Relaxed structures: amorphous Sb40Ag10Se50

A learned potential made each cell by melting and quenching, and DFT then relaxed it at 0 K.

A cell of the glass, with its volume free (10 Ag, 40 Sb and 50 Se atoms), relaxed in r2SCAN+rVV10:
100
Lattice="14.267 0 0 0 14.267 0 0 0 14.267" pbc="T T T"
Se 10.833 6.4 0.285
Sb 9.226 4.267 0.498
Sb 5.107 0.945 0.845
Se 10.37 11.038 0.944
Se 0.148 10.422 1.015
Se 6.605 10.046 1.225
Sb 8.913 14.153 1.285
Ag 1.233 0.938 1.707
Se 7.39 2.04 1.707
Se 0.123 6.484 1.711
Se 13.063 13.927 1.671
Sb 4.296 6.478 1.785
Ag 4.258 11.159 1.762
Sb 12.486 4.701 1.899
Se 2.789 8.602 1.91
Sb 11.226 1.561 1.955
Sb 12.994 8.634 2.406
Se 8.264 5.633 2.527
Se 3.641 2.069 2.642
Se 2.346 12.627 2.763
Sb 6.421 8.107 2.954
Se 0.119 2.98 3.24
Se 5.779 13.222 3.676
Ag 6.448 4.39 3.877
Se 12.06 11.196 4.098
Se 8.336 10.705 4.168
Sb 3.515 0.063 4.343
Sb 10.675 5.139 4.327
Se 4.206 5.813 4.377
Se 0.424 8.654 4.431
Se 4.711 9.7 4.376
Se 10.471 7.747 4.518
Se 10.952 1.595 4.563
Sb 7.705 0.433 4.675
Ag 2.055 10.902 4.676
Sb 1.578 5.295 4.815
Se 6.109 2.36 5.532
Sb 13.284 2.476 5.543
Sb 10.09 12.15 5.494
Se 12.951 5.101 5.908
Sb 13.322 10.132 6.1
Sb 6.579 10.471 6.085
Se 2.102 3.089 6.193
Se 0.482 13.765 6.152
Ag 3.943 8.026 6.373
Se 6.629 7.874 6.535
Sb 11.39 8.106 6.92
Se 1.897 6.668 7.189
Se 8.015 13.997 7.228
Se 2.2 10.334 7.307
Se 4.503 13.249 7.332
Sb 12.603 13.178 7.527
Sb 9.537 10.225 7.622
Se 8.765 5.252 7.658
Se 5.256 4.701 7.761
Sb 7.057 2.067 7.989
Sb 2.035 12.787 8.028
Se 11.226 2.587 8.189
Sb 2.7 4.432 8.35
Ag 12.816 4.74 8.534
Sb 4.367 1.178 8.69
Sb 7.921 7.499 8.772
Sb 13.209 11.038 9.441
Sb 12.022 0.665 9.733
Sb 14.196 7.755 9.749
Sb 9.489 3.953 9.801
Sb 5.463 6.332 9.787
Se 5.684 10.083 9.942
Sb 10.399 11.459 10.05
Se 0.138 1.627 10.263
Se 0.313 5.265 10.388
Se 10.896 6.134 10.375
Sb 3.174 10.634 10.352
Se 2.41 8.132 10.454
Sb 6.938 12.883 10.554
Ag 1.742 13.774 10.744
Se 4.631 14.197 10.948
Se 6.716 4.458 11.108
Se 8.144 0.989 11.274
Ag 10.656 9.022 11.355
Se 0.285 11.665 11.509
Se 13.085 8.212 12.19
Se 8.144 7.816 12.31
Sb 2.765 2.598 12.436
Sb 12.554 5.632 12.365
Ag 9.402 11.209 12.676
Sb 9.994 0.103 12.805
Se 11.296 2.422 12.82
Sb 13.81 1.232 12.915
Sb 5.903 9.563 12.852
Se 7.007 12.234 13.041
Se 4.365 7.217 13.083
Se 3.378 10.905 13.137
Sb 7.01 5.707 13.401
Se 2.294 0.275 13.452
Sb 2.148 8.609 13.615
Se 0.607 3.459 13.771
Se 4.788 3.244 13.909
Ag 9.643 8.789 14.198
Sb 12.575 11.928 14.177

A cell of the glass, with its volume free (10 Ag, 40 Sb and 50 Se atoms), relaxed in r2SCAN+rVV10:
100
Lattice="14.2213 0 0 0 14.2213 0 0 0 14.2213" pbc="T T T"
Se 7.406 11.927 0.131
Sb 10.512 14.161 0.172
Se 3.608 11.296 0.31
Sb 5.27 1.085 0.375
Se 11.122 2.507 0.436
Sb 5.72 5.859 0.438
Sb 6.629 8.604 0.74
Se 3.155 7.249 0.816
Se 0.544 3.994 1.126
Se 13.665 13.851 1.23
Se 14.119 10.098 1.312
Se 10.159 10.324 1.422
Se 10.877 6.724 1.491
Se 7.396 1.912 1.648
Ag 9.307 4.022 1.68
Se 4.165 2.788 2.119
Sb 1.103 6.628 2.198
Sb 5.099 12.432 2.212
Sb 1.723 1.822 2.254
Sb 9.003 0.14 2.721
Sb 11.669 8.793 2.87
Ag 8.354 11.682 2.998
Se 6.853 6.501 3.126
Sb 14.133 12.048 3.096
Sb 6.156 9.913 3.283
Sb 4.29 7.583 3.605
Se 2.961 13.135 3.579
Se 11.622 12.583 3.742
Se 1.721 8.756 4.048
Se 12.681 2.366 4.122
Se 2.402 5.246 4.095
Ag 4.295 1.139 4.243
Se 9.344 4.028 4.281
Ag 6.852 13.657 4.57
Se 13.068 6.238 4.834
Sb 6.889 4.55 4.923
Se 9.807 8.209 4.881
Sb 0.924 2.544 5.187
Sb 8.834 1.625 5.542
Sb 9.348 10.977 5.575
Sb 11.925 0.411 5.691
Se 13.341 9.757 5.796
Sb 1.293 6.883 5.886
Ag 11.677 4.206 5.992
Ag 2.744 12.404 6.123
Ag 6.201 1.858 6.168
Se 4.618 7.278 6.333
Sb 0.555 14.095 6.348
Sb 11.803 7.785 6.539
Se 5.368 13.062 6.718
Se 3.644 1.907 6.78
Sb 4.875 9.88 6.755
Sb 11.82 11.467 6.994
Sb 7.421 6.423 7.094
Se 8.996 13.329 7.077
Se 7.858 9.964 7.472
Se 2.209 10.186 7.455
Se 0.523 4.243 7.574
Se 9.782 5.213 7.841
Se 11.453 2.178 7.935
Sb 3.235 4.271 7.858
Ag 8.16 2.893 7.966
Se 6.192 4.675 8.634
Sb 7.058 12.285 8.564
Se 0.132 14.032 8.933
Se 14.207 7.494 9.095
Se 11.211 10.045 9.092
Se 5.276 9.753 9.376
Sb 13.376 2.212 9.604
Sb 10.48 13.86 9.634
Sb 10.566 6.78 9.815
Sb 3.043 11.036 9.8
Se 8.394 1.169 9.949
Ag 13.613 5.012 10.055
Se 2.972 3.201 10.226
Sb 13.65 9.873 10.214
Ag 2.136 0.436 10.441
Sb 5.249 1.758 10.386
Sb 2.324 6.96 10.369
Se 8.239 7.66 10.533
Sb 7.166 5.362 11.189
Se 4.43 13.758 11.309
Se 9.377 12.152 11.361
Se 11.912 0.977 11.57
Se 11.409 5.004 11.579
Se 2.223 9.255 11.582
Se 5.074 6.597 12.078
Se 0.528 12.338 12.183
Sb 10.039 2.776 12.281
Se 0.852 5.849 12.252
Se 12.616 8.993 12.392
Se 0.88 1.843 12.585
Se 5.961 2.819 12.693
Sb 8.111 14.007 12.701
Sb 5.579 10.562 13.065
Sb 2.301 3.963 13.365
Sb 12.773 11.387 13.639
Se 8.338 5.473 13.84
Sb 9.427 8.104 14.049
Sb 1.696 14.004 14.025

A cell of the glass, with its volume free (10 Ag, 40 Sb and 50 Se atoms), relaxed in r2SCAN+rVV10:
100
Lattice="14.2173 0 0 0 14.2173 0 0 0 14.2173" pbc="T T T"
Se 0.265 9.812 0.141
Sb 7.064 11.521 0.068
Sb 0.825 14.114 0.396
Se 5.07 9.814 0.529
Se 9.701 2.675 0.668
Se 2.869 1.581 0.825
Se 13.908 5.964 1.02
Sb 12.593 8.248 1.048
Se 5.89 13.877 1.077
Se 9.688 9.974 1.518
Se 13.849 2.437 1.555
Sb 6.273 7.548 1.64
Sb 1.882 9.054 2.116
Ag 8.489 0.873 2.164
Sb 12.067 4.457 2.222
Sb 3.702 11.303 2.226
Se 7.067 4.863 2.344
Sb 12.333 12.28 2.319
Se 10.565 6.743 2.908
Se 0.568 13.085 2.901
Ag 1.172 6.435 3.251
Se 11.025 0.053 3.443
Se 2.761 4.277 3.359
Sb 8.056 9.05 3.55
Sb 4.617 0.941 3.797
Se 7.034 11.356 3.765
Sb 0.726 2.618 3.868
Sb 8.72 5.447 4.247
Sb 4.964 7.346 4.207
Se 12.311 10.516 4.212
Se 7.167 0.442 4.376
Se 9.811 3.112 4.41
Sb 0.816 10.233 4.512
Se 13.226 4.427 4.589
Se 3.742 9.605 4.618
Ag 12.238 7.506 4.678
Se 3.567 13.13 4.874
Ag 1.179 0.158 5.345
Se 0.415 7.807 5.449
Sb 7.315 2.739 5.604
Sb 3.773 4.643 5.788
Sb 11.985 13.947 5.821
Ag 5.781 11.035 5.956
Ag 6.778 8.237 6.069
Se 4.496 2.127 6.233
Sb 9.962 12.067 6.784
Sb 11.187 2.257 7.016
Se 10.833 6.705 6.974
Se 1.557 4.223 7.053
Se 0.45 11.7 7.247
Sb 8.597 5.54 7.77
Se 1.387 0.939 7.903
Se 4.154 7.443 7.895
Sb 12.855 9.896 7.892
Se 8.065 13.461 7.9
Sb 8.557 1.836 8.066
Sb 12.573 5.156 8.204
Sb 1.065 6.523 8.247
Sb 3.772 13.391 8.212
Se 5.347 11.08 8.465
Sb 7.49 8.033 8.736
Se 5.838 4.287 8.93
Sb 3.028 9.828 8.933
Se 11.416 11.874 8.984
Sb 0.208 13.322 9.334
Se 11.893 1.15 9.442
Se 9.913 8.695 9.618
Se 5.335 0.685 9.686
Sb 3.813 2.801 9.741
Se 13.915 8.878 10.014
Sb 13.707 2.882 10.15
Sb 5.154 6.584 10.14
Ag 8.687 4.158 10.162
Se 2.533 12.355 10.317
Se 1.983 5.421 10.537
Sb 11.057 5.698 10.612
Ag 7.74 13.334 10.62
Sb 9.344 10.871 10.932
Se 3.693 9.05 11.369
Ag 14.089 10.851 11.543
Se 8.223 1.809 11.635
Se 1.113 1.441 11.679
Se 5.878 12.091 12.002
Se 12.361 3.987 12.115
Se 4.469 3.309 12.241
Sb 1.734 7.487 12.211
Se 12.953 12.963 12.327
Se 7.706 9.302 12.467
Se 7.864 5.42 12.559
Sb 10.496 1.242 12.809
Se 11.46 7.941 12.92
Ag 5.508 6.223 13.151
Sb 11.179 11.343 13.243
Sb 4.422 14.06 13.15
Sb 2.053 3.432 13.29
Sb 7.331 3.272 13.891
Se 2.609 12.246 13.898
Se 3.163 6.447 14.086
Se 9.58 13.324 14.056
Sb 9.113 7.898 14.2

A cell of the glass, with its volume free (10 Ag, 40 Sb and 50 Se atoms), relaxed in r2SCAN+rVV10:
100
Lattice="14.2366 0 0 0 14.2366 0 0 0 14.2366" pbc="T T T"
Se 11.283 14.102 0.141
Sb 9.418 1.682 0.245
Sb 6.284 0.32 0.631
Se 6.837 4.15 0.701
Sb 1.163 0.701 0.918
Se 4.575 12.47 0.924
Ag 10.243 11.868 1.428
Sb 12.479 8.252 1.554
Se 7.919 9.84 1.58
Se 1.495 3.189 1.832
Se 0.314 6.698 2.038
Sb 6.044 7.508 2.195
Se 8.242 13.708 2.176
Se 3.821 5.968 2.41
Se 13.459 13.983 2.4
Se 10.239 2.822 2.484
Se 10.45 6.693 2.546
Se 1.066 10.684 2.722
Sb 3.222 13.781 2.807
Se 4.931 1.442 2.941
Sb 6.338 11.475 3.053
Se 4.622 9.404 3.34
Se 10.991 10.485 3.655
Ag 11.936 1.322 3.826
Sb 8.026 3.166 3.818
Sb 8.92 8.831 3.816
Sb 14.182 3.951 3.907
Sb 1.768 7.761 3.94
Sb 0.701 12.588 4.254
Sb 4.382 4.383 4.411
Sb 7.493 0.445 4.789
Sb 11.38 5.759 4.925
Se 4.481 12.706 5.211
Se 10.113 14.195 5.195
Se 14.146 1.81 5.444
Se 13.653 7.899 5.365
Se 7.674 10.788 5.398
Sb 1.896 5.294 5.585
Se 9.662 3.724 5.752
Ag 5.421 9.012 5.861
Sb 10.295 11.7 5.899
Sb 5.689 6.295 6.167
Se 13.061 12.201 6.23
Sb 2.578 11.395 6.289
Se 10.015 7.379 6.504
Sb 12.942 9.664 7.179
Sb 3.615 0.912 7.545
Se 12.224 4.408 7.543
Sb 8.204 5.636 7.521
Sb 7.564 1.319 7.701
Sb 0.347 3.154 7.71
Ag 6.912 10.59 7.99
Se 1.877 13.222 8.036
Se 4.605 5.079 8.139
Se 4.206 9.905 8.077
Sb 5.793 13.35 8.252
Sb 10.128 0.215 8.457
Sb 2.181 7.605 8.462
Sb 12.553 6.761 8.61
Se 7.302 7.957 8.737
Se 0.656 9.77 8.926
Ag 6.356 3.418 9.015
Se 13.482 1.223 9.122
Se 10.556 10.027 9.264
Sb 8.796 11.986 9.483
Se 3.073 2.165 9.76
Se 0.469 5.893 9.753
Ag 3.326 11.725 9.9
Ag 8.964 4.085 9.972
Se 10.708 6.233 10.39
Ag 5.342 9.67 10.417
Se 10.048 1.717 10.706
Sb 12.405 2.969 10.711
Se 3.486 7.506 10.725
Sb 8.976 8.242 10.715
Se 12.795 12.245 10.866
Ag 5.956 12.65 10.898
Se 6.631 2.245 11.427
Sb 4.361 0.712 11.492
Se 7.536 5.8 11.611
Sb 12.391 9.668 11.861
Se 2.356 12.863 12.054
Sb 10.027 12.87 12.14
Sb 1.432 7.636 12.381
Ag 4.021 10.996 12.692
Se 13.845 2.137 12.753
Sb 5.322 4.042 12.759
Se 6.33 9.683 12.78
Se 1.971 5.159 12.977
Sb 14.135 12.739 13
Se 7.467 12.809 13.006
Se 10.258 10.463 13.207
Se 10.606 3.813 13.345
Se 12.126 7.222 13.48
Sb 5.124 7.567 13.646
Se 3.699 2.045 13.666
Se 14.064 10.282 13.816
Sb 8.792 5.617 13.882
Sb 14.055 4.345 14.171
Se 2.923 8.837 14.211

A cell of the glass, with its volume free (10 Ag, 40 Sb and 50 Se atoms), relaxed in r2SCAN+rVV10:
100
Lattice="14.273 0 0 0 14.273 0 0 0 14.273" pbc="T T T"
Se 1.333 0.501 0.367
Se 4.914 0.1 0.592
Se 7.468 4.789 0.702
Sb 0.242 2.839 0.785
Sb 10.02 13.066 1.066
Se 5.009 10.186 1.209
Ag 8.529 7.049 1.55
Se 12.051 2.258 1.697
Sb 6.893 1.045 1.942
Sb 4.6 7.339 1.886
Se 0.759 11.389 1.921
Se 2.084 7.823 2.144
Sb 11.08 10.508 2.115
Se 3.837 4.648 2.153
Sb 12.613 6.632 2.16
Se 8.648 9.543 2.324
Se 10.507 5.213 2.549
Sb 12.333 14.066 2.523
Se 7.767 12.866 2.633
Sb 6.222 3.956 2.823
Sb 4.249 13.155 2.789
Sb 1.353 13.824 2.815
Se 0.199 5.214 3.336
Sb 2.35 10.013 3.491
Ag 12.536 8.827 3.762
Se 9.145 2.498 3.96
Se 5.224 0.868 4.187
Sb 7.2 6.223 4.359
Se 5.834 10.324 4.499
Ag 2.846 4.479 4.623
Sb 13.102 3.508 4.711
Se 1.272 2.356 4.767
Se 11.851 0.027 5.041
Sb 8.314 9.244 4.985
Sb 9.658 4.873 5.1
Se 0.488 9.073 5.169
Sb 13.533 11.468 5.19
Sb 7.336 13.127 5.239
Se 10.871 8.137 5.649
Se 9.391 11.489 5.798
Sb 9.345 0.834 5.917
Se 3.529 6.584 5.975
Se 1.532 12.535 5.958
Se 13.37 5.312 6.588
Sb 4.755 10.076 6.805
Sb 5.859 5.893 6.903
Sb 0.909 0.975 7.015
Se 3.44 0.475 7.333
Se 6.88 2.021 7.273
Se 12.529 11.389 7.575
Se 6.517 8.336 7.749
Sb 12.076 8.799 7.877
Se 10.817 2.528 8.132
Ag 6.504 13.946 8.08
Ag 8.375 10.785 8.161
Sb 8.455 3.903 8.264
Sb 1.906 6.388 8.271
Sb 4 2.961 8.359
Ag 1.129 11.446 8.366
Se 10.399 6.169 8.464
Se 1.379 3.147 8.653
Se 5.935 11.593 8.682
Se 2.453 8.968 8.843
Sb 12.364 4.539 8.865
Se 10.2 9.532 9.584
Se 3.766 5.644 9.977
Ag 4.869 8.093 9.977
Sb 3.047 13.358 9.952
Se 9.017 13.998 10.116
Se 14.103 6.647 10.47
Sb 4.812 1.39 10.686
Ag 10.235 1.964 10.693
Se 14.248 10.776 10.681
Se 0.776 0.173 10.762
Sb 7.516 6.793 10.779
Sb 10.368 7.093 10.983
Sb 10.791 12.244 11.249
Sb 7.748 3.979 11.342
Sb 1.315 8.633 11.29
Sb 1.588 4.258 11.615
Se 5.548 9.948 11.714
Se 10.217 4.152 12.139
Sb 7.3 13.502 12.079
Se 3.598 2.643 12.645
Se 8.791 11.282 12.592
Se 13.564 3.021 12.652
Se 3.221 12.514 12.655
Sb 0.514 12.643 12.657
Sb 6.872 8.206 13.247
Se 11.905 13.659 13.188
Ag 5.473 4.246 13.385
Sb 3.544 9.923 13.402
Ag 10.905 1.875 13.473
Sb 13.256 6.19 13.526
Se 4.574 6.959 13.523
Se 8.216 1.082 13.607
Sb 11.611 9.792 13.606
Se 1.565 5.639 13.861
Se 10.391 7.568 13.853
Se 14.013 8.74 13.95

A cell of the glass, with its volume free (10 Ag, 40 Sb and 50 Se atoms), relaxed in r2SCAN+rVV10:
100
Lattice="14.3108 0 0 0 14.3108 0 0 0 14.3108" pbc="T T T"
Sb 8.03 12.874 0.086
Sb 3.404 0.343 0.16
Sb 6.128 2.499 0.186
Sb 8.177 4.806 0.151
Se 2.246 7.825 0.228
Sb 11.469 10.145 0.191
Sb 13.666 0.657 0.477
Sb 1.137 4.607 0.563
Se 10.572 13.375 0.654
Se 10.216 7.982 0.988
Se 7.765 10.662 1.399
Se 0.371 10.769 1.402
Se 1.142 2.201 1.644
Se 6.772 6.526 1.56
Se 7.159 0.219 1.875
Se 4.434 3.228 2.194
Se 11.904 3.273 2.151
Se 13.58 6.805 2.381
Sb 9.929 4.821 2.536
Se 3.124 13.59 2.545
Sb 1.266 8.545 2.616
Sb 5.44 12.048 2.552
Sb 10.427 0.477 2.9
Se 4.176 9.689 3
Se 11.883 10.529 3.151
Se 8.072 3.272 3.303
Sb 11.443 8.03 3.272
Se 12.875 13.886 3.368
Sb 5.735 5.039 3.497
Se 3.166 6.206 3.562
Ag 9.293 10.743 3.592
Ag 3.514 1.462 4.017
Ag 1.03 12.469 4.089
Sb 13.791 1.905 4.502
Se 7.656 8.95 4.846
Se 9.619 13.176 4.831
Ag 3.057 4.08 5.127
Se 5.74 12.471 5.207
Se 0.852 10.117 5.289
Sb 7.468 0.29 5.468
Se 1.415 0.438 5.517
Sb 3.487 9.988 5.47
Sb 13.705 6.226 5.922
Sb 9.329 7.364 5.945
Sb 3.763 7.13 5.956
Se 0.633 3.98 6.121
Se 4.811 2.445 6.355
Se 12.105 1.706 6.588
Se 11.267 9.028 6.585
Se 8.955 2.815 6.708
Sb 7.805 11.188 6.653
Sb 6.748 4.152 6.986
Sb 1.383 7.521 7.56
Sb 13.749 0.199 7.838
Se 11.923 5.82 7.831
Ag 2.865 3.167 7.877
Se 7.484 13.725 7.907
Sb 1.186 11.537 7.998
Se 8.401 7.6 8.481
Se 4.723 8.446 8.642
Se 9.975 11.2 8.771
Sb 3.155 0.205 9.044
Se 1.788 5.347 8.984
Sb 6.833 9.979 9.149
Sb 10.84 8.693 9.156
Se 4.938 12.002 9.154
Se 1.044 1.808 9.305
Sb 8.887 1.996 9.309
Sb 12.629 3.897 9.431
Se 6.672 3.49 9.505
Se 11.829 0.29 9.733
Sb 13.317 10.566 9.673
Sb 3.064 10.415 9.918
Ag 7.763 5.746 10.303
Se 10.207 3.999 10.4
Se 1.689 12.799 10.417
Sb 5.115 6.871 10.831
Se 4.355 1.296 11.095
Sb 9.728 12.225 11.183
Se 13.252 5.635 11.319
Sb 2.259 6.429 11.31
Sb 12.598 12.756 11.383
Sb 6.253 13.851 11.43
Sb 0.497 9.186 11.725
Ag 10.956 6.764 12.021
Se 7.921 1.523 12.305
Se 5.116 8.959 12.347
Se 9.654 9.906 12.302
Sb 2.444 3.764 12.415
Se 8.46 6.64 12.641
Se 12.757 2.207 12.745
Se 4.854 4.552 13.05
Ag 10.381 1.11 13.153
Se 12.919 8.323 13.254
Se 4.912 12.692 13.425
Se 1.223 13.684 13.403
Ag 7.411 9.051 13.579
Sb 2.138 10.419 13.845
Sb 12.69 4.576 13.864
Ag 4.767 7.083 14.278
